Relaxed point defects in Br2SeS3P2Zn8 (P-4)

Each is one defect in a periodic cell, named by the atoms that it adds and removes. Nearby atoms may have rearranged, and its site needn't be the most stable one. Unless it was free, the lattice is the bulk crystal's, which may come from another functional.

One P vacancy (Br8P7S12Se4Zn32, charge -4, atomic moments summing to 0.4 μB), relaxed in r2SCAN:
63
Lattice="11.1398 0 0 0 11.1398 0 0 0 11.1769" pbc="T T T"
Br 5.582 0.011 0.023
Br 5.579 5.525 0.009
Se 8.322 8.43 0.048
Br 11.078 5.688 0.07
Se 2.861 8.243 0.06
Br 0.073 10.998 0.128
Zn 7.187 1.463 1.543
Zn 9.604 4.071 1.535
Zn 1.542 1.49 1.613
Zn 3.951 4.028 1.622
Zn 7.104 7.045 1.633
Zn 4.087 9.704 1.59
Zn 1.487 7.003 1.669
Zn 9.668 9.671 1.694
S 5.6 2.759 2.76
S 11.121 2.795 2.836
P 8.366 5.538 2.778
S 5.578 8.358 2.842
P 2.787 11.131 2.804
P 8.383 0.018 2.864
P 2.794 5.568 2.861
S 0.012 8.333 2.926
Zn 4.274 1.242 3.994
Zn 6.903 4.281 3.995
Zn 9.873 1.236 4.109
Zn 1.255 4.38 4.063
Zn 9.862 6.702 4.081
Zn 4.264 6.827 4.062
Zn 6.902 9.897 4.061
Zn 1.268 9.988 4.089
Br 2.92 2.857 5.45
S 5.682 5.629 5.486
S 5.525 11.104 5.528
S 0.125 0.167 5.589
Br 8.268 2.753 5.583
S 11.034 5.421 5.595
Br 8.381 8.321 5.553
Br 2.791 8.366 5.561
Zn 4.452 4.377 6.985
Zn 6.646 1.298 7.084
Zn 6.879 6.861 7.096
Zn 4.371 9.792 7.101
Zn 0.912 6.551 7.327
Zn 10.312 10.413 7.53
Zn 0.976 1.234 8.016
Zn 10.26 4.209 8.083
S 8.183 0.026 8.245
S 2.882 5.623 8.181
P 5.452 2.812 8.313
P 5.626 8.323 8.326
P 11.087 8.375 8.348
S 8.295 5.578 8.437
S 2.872 10.904 8.449
Zn 1.47 3.635 8.572
Zn 9.828 1.773 8.811
Zn 3.425 1.971 9.072
Zn 4.116 7.076 9.496
Zn 7.046 3.908 9.554
Zn 9.594 7.167 9.587
Zn 1.499 9.447 9.634
Zn 7 9.672 9.564
Se 8.518 2.66 11.05
Se 2.577 2.924 11.176

One Zn vacancy (Br8P8S12Se4Zn31, charge -2), relaxed in r2SCAN:
63
Lattice="11.1398 0 0 0 11.1398 0 0 0 11.1769" pbc="T T T"
Se 8.383 2.8 0.008
Br 5.562 5.546 0.005
Se 2.813 8.367 0.016
Se 8.36 8.358 0.001
Se 2.658 2.66 0.057
Zn 7.107 1.472 1.62
Zn 3.889 3.951 1.631
Zn 1.536 7.043 1.62
Zn 7.105 7.04 1.62
Zn 9.644 9.712 1.598
Zn 9.628 4.039 1.748
Zn 3.959 9.701 1.791
P 2.682 0.182 2.668
S 0.03 2.774 2.836
S 5.572 2.767 2.842
P 2.781 5.559 2.844
P 8.353 5.584 2.849
S 0.009 8.361 2.838
P 8.371 0.009 2.851
S 5.585 8.337 2.859
Zn 1.346 10.029 3.93
Zn 4.236 1.121 3.991
Zn 9.931 1.258 3.996
Zn 1.217 4.328 3.995
Zn 6.839 4.335 4.022
Zn 9.87 6.808 4.049
Zn 6.845 9.938 4.044
Zn 4.29 6.77 4.056
Br 2.803 2.794 5.608
Br 8.352 2.78 5.597
S 0.009 5.584 5.589
S 5.587 5.557 5.591
Br 2.812 8.33 5.586
Br 8.362 8.35 5.601
S 0.022 11.131 5.574
S 5.571 11.137 5.594
Zn 1.212 1.282 7.114
Zn 6.786 1.274 7.132
Zn 4.341 4.286 7.123
Zn 9.932 4.302 7.122
Zn 1.235 6.848 7.123
Zn 6.773 6.846 7.139
Zn 4.332 9.873 7.136
Zn 9.965 9.871 7.127
S 2.787 0.013 8.33
S 8.376 0.001 8.315
P 0.009 2.802 8.33
P 5.576 2.791 8.336
S 2.795 5.571 8.328
S 8.356 5.572 8.325
P 0.027 8.354 8.343
P 5.572 8.369 8.342
Zn 9.722 1.511 9.583
Zn 4.033 1.657 9.587
Zn 1.553 3.97 9.579
Zn 7.045 4.036 9.565
Zn 4.095 7.108 9.557
Zn 9.672 7.109 9.551
Zn 1.451 9.648 9.601
Zn 7.045 9.634 9.561
Br 11.108 11.108 11.139
Br 11.134 5.575 11.161
Br 5.614 11.137 11.154

One Zn vacancy (Br8P8S12Se4Zn31, charge -1, atomic moments summing to 0.5 μB), relaxed in r2SCAN:
63
Lattice="11.1398 0 0 0 11.1398 0 0 0 11.1769" pbc="T T T"
Se 8.385 2.801 0.005
Se 2.679 2.588 0.121
Zn 7.115 1.496 1.627
Zn 3.892 4.015 1.589
Zn 1.536 7.041 1.617
Zn 7.114 7.035 1.625
Zn 4.091 9.64 1.577
Zn 9.606 9.741 1.554
Zn 9.657 4.021 1.748
P 8.357 0.018 2.847
S 0.061 2.743 2.839
S 5.573 2.828 2.819
P 2.768 5.565 2.845
P 8.377 5.577 2.841
S 5.584 8.342 2.848
S 11.117 8.372 2.794
P 2.908 11.052 2.927
Zn 9.877 1.302 3.996
Zn 1.206 4.332 3.994
Zn 6.846 4.385 4.045
Zn 4.276 6.782 4.044
Zn 6.843 9.943 4.038
Zn 1.184 9.963 3.989
Zn 4.308 1.326 4.06
Zn 9.868 6.814 4.059
Br 2.778 8.378 5.545
S 5.556 0.019 5.574
S 11.122 0.025 5.569
Br 2.808 2.783 5.603
Br 8.334 2.795 5.603
S 0.012 5.586 5.589
S 5.564 5.578 5.59
Br 8.355 8.356 5.59
Zn 1.207 1.275 7.129
Zn 6.787 1.271 7.134
Zn 4.358 4.296 7.141
Zn 9.939 4.301 7.129
Zn 1.23 6.835 7.141
Zn 6.775 6.845 7.135
Zn 4.329 9.875 7.119
Zn 9.938 9.869 7.121
S 2.793 0.019 8.319
P 0.011 2.795 8.342
P 5.578 2.783 8.341
S 2.78 5.539 8.348
S 8.357 5.572 8.321
P 0.014 8.356 8.33
P 5.558 8.366 8.324
S 8.365 11.136 8.322
Zn 4.088 7.098 9.533
Zn 7.044 9.608 9.541
Zn 9.718 1.501 9.585
Zn 4.029 1.658 9.583
Zn 1.545 3.916 9.639
Zn 7.048 4.038 9.56
Zn 9.677 7.101 9.552
Zn 1.424 9.675 9.565
Br 0.021 5.567 11.164
Br 5.565 5.564 11.173
Se 8.348 8.347 11.167
Se 2.781 8.369 11.154
Br 5.601 11.125 11.171
Br 11.137 11.116 11.162

One interstitial Br atom (Br9P8S12Se4Zn32, charge +1), loosely relaxed in r2SCAN:
65
Lattice="11.1398 0 0 0 11.1398 0 0 0 11.1769" pbc="T T T"
Br 5.513 11.11 0.023
Zn 1.282 2.434 1.408
Br 1.577 0.049 1.593
Zn 7.104 1.472 1.592
Zn 4.107 4.215 1.616
Zn 9.495 4.165 1.558
Zn 7.11 6.975 1.575
Zn 1.535 7.058 1.623
Zn 9.554 9.613 1.586
Zn 4.236 9.427 1.656
S 5.564 2.802 2.788
P 2.776 5.588 2.843
S -0.001 8.353 2.838
P 8.349 11.126 2.794
P 8.319 5.572 2.855
S 5.696 8.226 2.916
S 10.991 2.964 2.977
P 3.1 10.745 3.197
Zn 9.852 1.147 4.037
Zn 9.834 6.808 4.015
Zn 4.322 1.355 4.062
Zn 6.849 4.326 4.059
Zn 1.273 4.458 4.117
Zn 4.313 6.738 4.069
Zn 6.905 9.892 4.061
Zn 1.303 9.697 4.277
Br 2.757 2.769 5.54
S 5.526 11.108 5.522
Br 8.331 2.731 5.553
S 5.572 5.522 5.591
S 11.081 5.605 5.577
Br 8.35 8.325 5.586
S 0.011 11.11 5.573
Br 2.823 8.204 5.676
Zn 1.182 1.269 7.126
Zn 6.696 1.268 7.054
Zn 4.323 4.287 7.117
Zn 9.859 4.299 7.064
Zn 1.172 6.807 7.112
Zn 6.748 6.835 7.122
Zn 9.881 9.843 7.11
Zn 4.324 9.876 7.117
S 8.258 0.002 8.201
P 5.517 2.76 8.31
P 11.097 2.813 8.27
S 8.314 5.549 8.293
S 2.774 5.59 8.274
P 11.104 8.308 8.278
P 5.551 8.372 8.305
S 2.73 11.106 8.315
Zn 9.522 1.596 9.381
Zn 1.414 4.117 9.433
Zn 4.067 1.457 9.492
Zn 6.991 4.033 9.498
Zn 4.059 7.134 9.496
Zn 9.602 7.108 9.486
Zn 1.415 9.55 9.506
Zn 7.04 9.609 9.507
Br 10.676 10.951 10.702
Se 2.896 2.994 11.036
Se 8.314 2.798 11.126
Br 5.57 5.592 11.129
Se 8.297 8.304 11.143
Br 11.127 5.572 11.157
Se 2.796 8.356 11.17

One interstitial Br atom (Br9P8S12Se4Zn32, charge -1), loosely relaxed in r2SCAN:
65
Lattice="11.1398 0 0 0 11.1398 0 0 0 11.1769" pbc="T T T"
Br 11.138 0.003 0.004
Br -0.001 5.575 0.027
Br 5.576 5.573 0.044
Se 2.794 2.774 0.079
Se 8.35 8.384 0.063
Br 5.456 0.136 1.56
Zn 9.605 4.096 1.625
Zn 1.533 7.064 1.615
Zn 1.529 1.426 1.692
Zn 4.067 4.103 1.707
Zn 7.083 7.057 1.691
Zn 9.606 9.724 1.683
Zn 7.316 1.693 1.857
Zn 3.791 9.48 1.87
P 2.757 5.59 2.843
P 8.395 5.591 2.847
S 11.123 8.34 2.847
S 0.008 2.814 2.856
P 8.492 0.078 2.973
S 5.628 2.95 2.997
S 5.537 8.272 2.957
P 2.586 11.066 3.025
Zn 4.365 1.12 3.913
Zn 6.805 10.015 3.982
Zn 1.276 4.372 4.073
Zn 6.909 4.453 4.123
Zn 4.225 6.777 4.113
Zn 9.871 6.802 4.08
Zn 9.948 1.293 4.171
Zn 1.117 9.865 4.202
S 5.575 0.014 5.618
Br 2.743 2.821 5.577
Br 8.387 2.836 5.647
S 0 5.577 5.613
S 5.541 5.575 5.56
Br 2.737 8.317 5.642
Br 8.391 8.323 5.579
S 11.093 0.015 5.689
Zn 6.849 6.715 7.04
Zn 1.161 1.359 7.097
Zn 4.279 4.376 7.06
Zn 9.926 9.823 7.142
Zn 6.717 1.275 7.228
Zn 9.941 4.308 7.164
Zn 1.202 6.852 7.157
Zn 4.449 9.932 7.293
S 2.652 0.05 8.219
P 5.651 8.185 8.212
S 8.43 0.002 8.272
P 5.508 2.928 8.267
P 0.009 2.826 8.391
S 2.756 5.575 8.367
S 8.38 5.559 8.365
P 11.125 8.34 8.383
Zn 3.914 1.724 9.388
Zn 7.231 9.403 9.353
Zn 9.667 1.529 9.541
Zn 4.146 7.101 9.523
Zn 1.467 9.658 9.525
Zn 1.482 4.043 9.63
Zn 6.989 4.063 9.56
Zn 9.646 7.112 9.605
Br 5.441 11.005 9.806
Se 2.797 8.362 11.143
Se 8.346 2.8 11.158

One interstitial S atom (Br8P8S13Se4Zn32, charge -2), loosely relaxed in r2SCAN:
65
Lattice="11.1398 0 0 0 11.1398 0 0 0 11.1769" pbc="T T T"
Se 8.4 2.746 0.037
Br 0.003 5.563 0.01
Br 5.578 5.562 0.05
Se 2.756 8.392 0.046
Zn 7.111 1.451 1.678
Zn 4.007 4.054 1.657
Zn 9.627 4.089 1.698
Zn 1.512 7.051 1.698
Zn 7.132 7.094 1.661
Zn 4.026 9.707 1.681
Zn 1.657 1.56 1.801
Zn 9.48 9.6 1.792
S 11.136 0.009 1.94
S 5.602 2.828 2.86
P 2.83 5.584 2.853
P 8.309 5.556 2.851
S 5.527 8.301 2.859
P 3.024 0.1 2.992
S 0.062 2.983 2.97
S 11.072 8.157 2.962
P 8.112 11.053 2.986
Zn 1.115 10.135 3.739
Zn 10.018 1 3.76
Zn 6.851 4.351 4.105
Zn 1.324 4.461 4.12
Zn 9.807 6.684 4.128
Zn 4.291 6.774 4.117
Zn 6.622 9.888 4.144
Zn 4.499 1.264 4.182
Br 2.848 2.816 5.64
Br 8.311 2.818 5.61
S 0.007 5.578 5.623
S 5.581 5.563 5.639
Br 2.851 8.29 5.622
Br 8.316 8.301 5.639
S 0.014 11.133 5.62
S 5.581 11.136 5.755
Zn 9.85 4.354 7.07
Zn 1.283 6.8 7.094
Zn 9.966 9.864 7.147
Zn 1.173 1.265 7.17
Zn 6.81 1.335 7.164
Zn 4.362 4.29 7.172
Zn 6.782 6.851 7.172
Zn 4.341 9.798 7.156
P 11.116 2.907 8.238
P 0.018 8.249 8.261
S 2.849 11.134 8.269
S 8.309 11.126 8.272
P 5.587 2.81 8.398
S 2.813 5.568 8.374
S 8.329 5.562 8.372
P 5.557 8.327 8.398
Zn 9.582 1.644 9.362
Zn 1.556 9.496 9.388
Zn 4.091 1.521 9.545
Zn 9.68 7.101 9.548
Zn 1.443 4.039 9.552
Zn 7.051 4.037 9.638
Zn 4.086 7.102 9.634
Zn 7.046 9.616 9.553
Br 0.041 0.043 10.2
Br 5.58 11.134 11.139
Se 2.767 2.773 11.171
Se 8.383 8.371 11.174

One interstitial S atom (Br8P8S13Se4Zn32, charge -1, atomic moments summing to 0.7 μB), loosely relaxed in r2SCAN:
65
Lattice="11.1398 0 0 0 11.1398 0 0 0 11.1769" pbc="T T T"
Se 8.409 2.753 0.012
Br 0.006 5.567 0.023
Se 2.746 8.383 0.026
Se 8.376 8.368 0.004
Zn 7.12 1.467 1.63
Zn 4.035 4.089 1.621
Zn 7.103 7.055 1.62
Zn 4.024 9.677 1.64
Zn 9.604 4.103 1.683
Zn 1.538 7.044 1.691
Zn 1.601 1.633 1.771
Zn 9.552 9.534 1.77
S 0.046 11.132 2.164
S 5.581 2.793 2.832
P 8.278 5.546 2.849
S 5.565 8.346 2.838
P 2.908 0.031 2.941
P 2.871 5.602 2.85
P 8.241 11.116 2.926
S 0.058 3.027 2.975
S 11.086 8.118 2.978
Zn 10.022 1.125 3.917
Zn 1.141 9.991 3.939
Zn 4.362 1.305 4.137
Zn 6.831 4.322 4.102
Zn 1.344 4.509 4.114
Zn 9.789 6.655 4.127
Zn 4.314 6.823 4.111
Zn 6.769 9.872 4.116
S 5.567 0.002 5.625
Br 2.829 2.811 5.623
Br 8.328 2.802 5.609
S 0.003 5.575 5.632
S 5.575 5.566 5.624
Br 2.837 8.311 5.624
Br 8.314 8.314 5.617
S 0.008 11.127 5.672
Zn 6.761 1.319 7.113
Zn 9.876 4.332 7.095
Zn 1.262 6.812 7.107
Zn 4.375 9.821 7.117
Zn 1.195 1.269 7.186
Zn 4.357 4.303 7.171
Zn 6.775 6.837 7.172
Zn 9.936 9.857 7.182
P 11.13 2.878 8.268
P 0.015 8.267 8.281
S 2.854 11.133 8.268
S 8.282 11.135 8.253
P 5.575 2.799 8.373
S 2.797 5.568 8.364
S 8.341 5.563 8.359
P 5.567 8.345 8.376
Zn 9.6 1.596 9.368
Zn 1.536 9.542 9.404
Zn 4.095 1.517 9.543
Zn 1.444 4.045 9.563
Zn 7.067 4.014 9.595
Zn 4.065 7.132 9.585
Zn 9.678 7.101 9.552
Zn 7.048 9.621 9.552
Br 11.109 11.126 10.363
Se 2.779 2.771 11.174
Br 5.573 5.564 11.173
Br 5.577 11.13 11.169

One interstitial Se atom (Br8P8S12Se5Zn32, charge -2), loosely relaxed in r2SCAN:
65
Lattice="11.1398 0 0 0 11.1398 0 0 0 11.1769" pbc="T T T"
Br 0.009 5.556 0.034
Br 5.575 5.567 0.024
Se 2.807 2.765 0.1
Se 8.351 8.373 0.072
Zn 1.535 7.079 1.635
Se 5.432 0.15 1.661
Zn 1.529 1.411 1.717
Zn 9.594 4.085 1.667
Zn 7.068 7.052 1.707
Zn 9.599 9.729 1.69
Zn 7.286 1.625 1.758
Zn 4.086 4.095 1.75
Zn 3.826 9.536 1.773
S 0.015 2.819 2.871
P 2.744 5.582 2.85
P 8.404 5.606 2.864
S 5.484 8.203 2.927
S 11.099 8.321 2.854
P 8.536 0.11 2.967
S 5.674 3.002 2.997
P 2.537 11.016 3.028
Zn 6.571 10.221 3.635
Zn 4.429 1.037 3.764
Zn 1.278 4.363 4.089
Zn 6.914 4.479 4.136
Zn 4.227 6.74 4.13
Zn 9.865 6.804 4.12
Zn 9.97 1.296 4.194
Zn 1.044 9.875 4.198
S 5.567 0.014 5.611
Br 2.743 2.82 5.582
S 0.01 5.57 5.63
S 5.56 5.587 5.599
Br 8.407 8.311 5.589
S 11.088 0.019 5.734
Br 8.406 2.841 5.668
Br 2.738 8.305 5.657
Zn 6.881 6.773 7.043
Zn 1.196 1.353 7.115
Zn 4.279 4.365 7.058
Zn 9.89 9.792 7.13
Zn 6.699 1.246 7.214
Zn 9.945 4.302 7.175
Zn 1.211 6.849 7.171
Zn 4.455 9.933 7.25
S 2.692 0.044 8.248
P 5.639 8.21 8.233
P 5.525 2.925 8.258
S 8.422 11.13 8.276
P 0.023 2.82 8.395
S 2.765 5.567 8.375
S 8.389 5.57 8.368
P 11.117 8.335 8.384
Zn 3.954 1.721 9.409
Zn 7.216 9.415 9.385
Zn 9.666 1.522 9.529
Zn 7.004 4.065 9.549
Zn 4.144 7.101 9.534
Zn 1.462 9.655 9.517
Zn 1.498 4.027 9.644
Zn 9.661 7.1 9.63
Br 5.497 11.054 9.916
Br -0.001 0.002 11.146
Se 8.372 2.824 11.144
Se 2.77 8.347 11.129

One interstitial Se atom (Br8P8S12Se5Zn32, charge -1, atomic moments summing to 0.7 μB), loosely relaxed in r2SCAN:
65
Lattice="11.1398 0 0 0 11.1398 0 0 0 11.1769" pbc="T T T"
Br 0.018 5.542 0.001
Br 5.57 5.554 0.01
Se 8.34 8.359 0.01
Se 2.849 2.707 0.053
Zn 9.61 4.103 1.635
Zn 9.555 9.693 1.649
Zn 1.518 1.421 1.673
Zn 4.043 4.09 1.699
Zn 1.482 7.029 1.653
Zn 7.099 7.044 1.666
Se 5.058 0.217 1.789
Zn 7.162 1.676 1.773
Zn 3.77 9.389 1.836
S 11.131 2.779 2.849
S 11.091 8.339 2.848
P 8.408 0.076 2.88
P 2.727 5.555 2.857
P 8.422 5.613 2.854
S 5.488 8.173 2.911
S 5.626 3.029 3.037
P 2.567 11.072 3.037
Zn 6.482 10.204 3.637
Zn 4.297 1.202 4.03
Zn 9.897 1.237 4.125
Zn 1.251 4.324 4.071
Zn 6.908 4.536 4.138
Zn 4.228 6.696 4.125
Zn 9.861 6.815 4.133
Zn 1.118 9.799 4.206
S 5.557 0.013 5.604
Br 2.751 2.817 5.608
Br 8.41 2.828 5.619
S 0.017 5.557 5.619
S 5.594 5.659 5.641
Br 2.753 8.308 5.642
Br 8.394 8.336 5.579
S 0.007 0.029 5.658
Zn 6.801 1.281 7.13
Zn 4.324 4.382 7.061
Zn 6.874 6.898 7.119
Zn 9.959 9.769 7.054
Zn 4.384 9.87 7.135
Zn 1.229 1.291 7.17
Zn 9.946 4.29 7.166
Zn 1.214 6.81 7.185
P 5.556 2.895 8.206
S 8.483 11.107 8.168
S 8.376 5.573 8.34
P 5.578 8.319 8.311
S 2.785 11.13 8.318
P 0.025 2.794 8.386
S 2.785 5.552 8.373
P 0.007 8.333 8.36
Zn 4.09 1.608 9.413
Zn 7.176 9.525 9.378
Zn 9.635 1.514 9.506
Zn 7.031 4.037 9.52
Zn 1.469 9.62 9.547
Zn 1.533 3.977 9.622
Zn 4.13 7.091 9.563
Zn 9.66 7.103 9.573
Br 6.022 0.3 10.268
Se 8.378 2.83 11.162
Se 2.731 8.303 11.166
Br 11.135 11.125 11.154

One interstitial P atom (Br8P9S12Se4Zn32, charge +1), loosely relaxed in r2SCAN:
65
Lattice="11.1398 0 0 0 11.1398 0 0 0 11.1769" pbc="T T T"
Se 8.317 2.821 0.042
Br 5.558 5.553 0.043
Br 5.467 11.095 0.04
Se 2.781 2.786 0.111
Br 11.122 11.129 0.143
Se 2.852 8.373 0.167
Zn 6.974 1.455 1.539
Zn 9.543 4.166 1.638
Zn 1.499 6.959 1.574
Zn 1.461 1.525 1.714
Zn 4.007 4.118 1.725
Zn 7.037 7.068 1.686
Zn 9.483 9.614 1.653
Zn 3.983 9.685 1.888
S 11.017 8.169 2.721
P 8.158 11.11 2.752
S 5.566 2.789 2.851
S 11.069 2.854 2.87
P 2.757 5.614 2.879
P 8.29 5.586 2.885
S 5.534 8.365 2.968
P 2.658 0.087 3.086
Zn 9.625 1.306 3.833
Zn 1.102 9.653 3.892
Zn 4.388 1.286 4.131
Zn 6.798 4.37 4.089
Zn 1.203 4.458 4.052
Zn 4.245 6.801 4.137
Zn 9.73 6.781 4.18
Zn 6.847 9.896 4.186
S 10.688 10.859 5.126
Zn 1.645 0.779 5.315
Br 2.908 3.056 5.489
Br 8.359 2.77 5.613
S 5.564 5.595 5.641
Br 2.718 8.414 5.637
S 5.542 0.023 5.69
S 11.124 5.585 5.661
Br 8.317 8.341 5.65
Zn 9.995 4.166 7.116
Zn 6.832 6.888 7.116
Zn 6.822 1.301 7.2
Zn 4.391 4.379 7.234
Zn 1.2 6.878 7.198
Zn 4.328 9.873 7.216
Zn 10.39 10.307 7.414
P 1.065 0.816 7.588
S 8.406 5.489 8.295
S 8.418 0.059 8.387
P 0.143 2.654 8.43
P 5.563 2.8 8.378
S 2.803 5.63 8.403
P 5.578 8.362 8.378
P 11.131 8.379 8.4
S 2.77 11.116 8.662
Zn 9.6 7.102 9.499
Zn 7.107 9.616 9.519
Zn 1.593 4.046 9.587
Zn 7.048 4.06 9.559
Zn 4.167 1.607 9.702
Zn 9.65 1.571 9.676
Zn 4.138 7.145 9.656
Zn 1.417 9.462 9.788
Br 11.132 5.506 11.111
Se 8.297 8.299 11.17

One interstitial P atom (Br8P9S12Se4Zn32, charge +3), loosely relaxed in r2SCAN:
65
Lattice="11.1398 0 0 0 11.1398 0 0 0 11.1769" pbc="T T T"
Br 5.634 0.035 0.035
Se 2.782 2.691 0.033
Se 8.46 2.751 0.019
Br 0.068 5.621 0.017
Se 8.366 8.33 0.039
Zn 0.218 2.355 0.067
Br 5.613 5.528 0.061
Se 2.824 8.4 0.06
Zn 9.417 4.469 1.392
Zn 4.173 9.723 1.565
Zn 7.179 1.483 1.709
Zn 4.108 4.129 1.719
Zn 1.6 7.136 1.724
Zn 7.091 7.086 1.696
Zn 9.583 9.605 1.694
P 2.317 2.006 2.453
S 0.21 2.571 2.655
P 2.79 -0.001 2.897
S 5.636 2.77 2.882
P 2.816 5.603 2.868
S 0.011 8.351 2.907
S 5.563 8.405 2.898
P 8.385 11.115 2.886
P 8.347 5.626 2.952
Zn 9.887 1.116 4.122
Zn 6.892 4.322 4.13
Zn 4.323 6.803 4.108
Zn 9.893 6.803 4.149
Zn 1.204 9.903 4.132
Zn 6.903 9.896 4.122
Zn 4.397 1.239 4.17
Zn 1.366 4.459 4.173
Br 8.453 2.761 5.626
S 5.603 5.562 5.619
Br 8.394 8.332 5.628
Br 2.779 8.385 5.561
S 5.6 11.108 5.629
S 0.064 0.047 5.673
Br 2.791 2.783 5.692
S 11.126 5.498 5.668
Zn 6.773 1.296 7.134
Zn 1.231 6.844 7.121
Zn 4.383 9.805 7.132
Zn 9.951 9.823 7.119
Zn 1.294 1.27 7.247
Zn 4.413 4.314 7.178
Zn 9.903 4.26 7.25
Zn 6.812 6.833 7.151
S 2.844 5.617 8.338
P 0.035 8.343 8.336
S 2.835 11.081 8.344
S 8.312 11.062 8.264
P 5.593 2.789 8.396
S 8.369 5.562 8.383
P 5.586 8.32 8.359
P 0.031 2.751 8.507
Zn 9.541 1.39 9.423
Zn 4.139 1.444 9.51
Zn 1.544 4.18 9.49
Zn 9.639 7.166 9.517
Zn 1.538 9.547 9.533
Zn 7.062 4.057 9.578
Zn 4.143 7.121 9.632
Zn 7.049 9.549 9.578
Br 11.115 11.02 11.129

One interstitial P atom (Br8P9S12Se4Zn32, charge -1), relaxed in r2SCAN:
65
Lattice="11.1398 0 0 0 11.1398 0 0 0 11.1769" pbc="T T T"
Se 2.881 2.765 0.032
Zn 7.041 1.311 1.433
Zn 1.459 1.472 1.547
Zn 1.485 6.981 1.538
Zn 7.038 7.111 1.487
Zn 3.923 9.62 1.53
Zn 9.603 9.596 1.588
Zn 9.462 4.016 1.661
Zn 4.086 4.057 1.777
P 5.369 2.371 2.614
P 8.332 5.696 2.724
S 5.511 8.374 2.733
P 2.533 10.978 2.705
S 11.094 2.784 2.797
P 2.753 5.581 2.801
S 11.097 8.252 2.771
P 8.386 11.104 2.751
Zn 4.08 0.947 3.882
Zn 6.816 9.945 3.931
Zn 9.847 1.186 4.031
Zn 1.262 4.331 4.007
Zn 9.837 6.779 4.039
Zn 4.186 6.894 3.986
Zn 1.134 9.805 4.016
S 6.726 2.642 4.211
Zn 6.906 4.833 4.207
Br 2.77 2.75 5.503
Br 8.337 8.348 5.523
S 5.403 10.972 5.472
S 0.017 5.583 5.554
S 5.434 5.794 5.622
Br 2.717 8.351 5.562
S 0.018 11.074 5.567
Br 8.963 2.589 5.975
Zn 6.519 1.616 6.487
Zn 1.214 1.291 7.064
Zn 4.301 4.356 7.094
Zn 1.185 6.887 7.096
Zn 6.825 6.909 7.123
Zn 4.318 9.802 7.129
Zn 9.85 9.931 7.148
Zn 10.109 4.371 7.254
S 8.26 0.073 8.2
P 5.545 2.8 8.195
S 2.743 5.599 8.299
S 8.368 5.559 8.279
P 5.578 8.352 8.34
P 11.088 8.379 8.284
S 2.767 11.126 8.282
P 0.146 2.798 8.423
Zn 9.632 1.536 9.398
Zn 7.091 9.667 9.423
Zn 4.09 1.543 9.451
Zn 7.041 3.993 9.451
Zn 4.11 7.075 9.51
Zn 9.653 7.099 9.499
Zn 1.428 9.616 9.496
Zn 1.586 4.038 9.638
Br 5.484 11.014 11.012
Se 8.335 2.742 11.094
Br 5.574 5.531 11.103
Br 11.093 5.535 11.138
Se 2.721 8.286 11.08
Se 8.347 8.383 11.079
Br 11.094 11.124 11.08

One interstitial P atom (Br8P9S12Se4Zn32, charge -3), relaxed in r2SCAN:
65
Lattice="11.1398 0 0 0 11.1398 0 0 0 11.1769" pbc="T T T"
Se 8.272 2.628 0.064
Zn 3.99 9.528 1.446
Zn 1.397 1.465 1.453
Zn 9.466 4.035 1.595
Zn 1.528 6.967 1.597
Zn 7.099 7.029 1.603
Zn 9.54 9.712 1.656
Zn 6.53 1.393 2.038
Zn 3.858 3.629 2.046
S 6.15 3.65 2.338
P 2.684 11.04 2.562
P 4.234 1.411 2.734
P 8.233 0.028 2.839
S 11.054 2.75 2.767
P 8.578 5.76 2.804
S 5.527 8.352 2.785
S 0.111 8.497 2.775
P 2.71 5.475 2.861
Zn 9.778 1.23 4.027
Zn 4.249 6.741 3.983
Zn 10.043 6.96 4.001
Zn 1.133 4.334 4.072
Zn 7.04 4.68 4.114
Zn 6.753 9.947 4.082
Zn 1.344 10.027 4.112
Zn 4.88 2.143 4.774
Br 2.217 2.632 5.52
Br 8.387 2.823 5.578
S 11.085 5.636 5.606
S 5.693 5.824 5.568
Br 2.774 8.381 5.569
Br 8.391 8.354 5.571
S 11.028 11.078 5.572
S 5.619 11.064 5.739
Zn 5.018 3.731 6.435
Zn 1.037 1.253 7.142
Zn 9.873 4.318 7.115
Zn 9.888 9.77 7.113
Zn 1.256 6.75 7.198
Zn 6.814 6.952 7.196
Zn 4.324 9.876 7.189
Zn 6.752 1.161 7.334
S 2.866 5.444 8.142
S 2.699 0.012 8.312
P 11.042 2.807 8.349
P 0.007 8.304 8.31
S 8.338 5.59 8.359
P 5.527 8.372 8.381
S 8.422 11.073 8.378
P 5.638 2.809 8.452
Zn 1.518 4.048 9.37
Zn 4.091 6.928 9.408
Zn 4.014 1.602 9.5
Zn 1.473 9.558 9.516
Zn 9.587 1.604 9.579
Zn 9.681 7.09 9.568
Zn 7.024 9.603 9.571
Zn 7.076 4.044 9.709
Br 5.617 5.711 11.041
Br 5.469 11.01 11
Se 2.695 2.85 11.089
Br 11.128 5.546 11.125
Se 2.752 8.186 11.055
Br 11.071 11.071 11.08
Se 8.373 8.374 11.172
